Relaxed surfaces of LaSr7O8 (Fm-3m)

Miller indices refer to the conventional cell with roughly a = 10.3 Å. A slab's termination, or an adsorbate's site, needn't be the most stable one. Unless it was free, the lattice is the bulk crystal's, which may come from another functional.

A (100) slab (2 La, 16 O and 14 Sr atoms), relaxed in r2SCAN+rVV10 with the first 16 atoms held:
32
Lattice="7.2613 0 0 0 7.2613 0 0 0 23.3964" pbc="T T F"
Sr 0 0 10.442
Sr 3.631 0 10.442
O 1.854 1.854 10.442
O 5.407 1.854 10.442
Sr 0 3.631 10.442
La 3.631 3.631 10.442
O 1.854 5.407 10.442
O 5.407 5.407 10.442
O 3.631 0 13.009
Sr 1.815 1.815 13.009
Sr 5.446 1.815 13.009
O 0 3.631 13.009
O 3.631 3.631 12.954
Sr 1.815 5.446 13.009
Sr 5.446 5.446 13.009
O 0 0 13.064
Sr 1.799 1.799 7.772
Sr 5.463 1.799 7.772
Sr 1.799 5.463 7.772
Sr 5.463 5.463 7.772
O 0 0 8.046
O 3.631 0 8.013
O 0 3.631 8.013
O 3.631 3.631 8.14
O 1.739 1.739 15.444
O 5.523 1.739 15.444
O 1.739 5.523 15.444
O 5.523 5.523 15.444
La 0 0 15.611
Sr 3.631 0 15.669
Sr 0 3.631 15.669
Sr 3.631 3.631 15.685
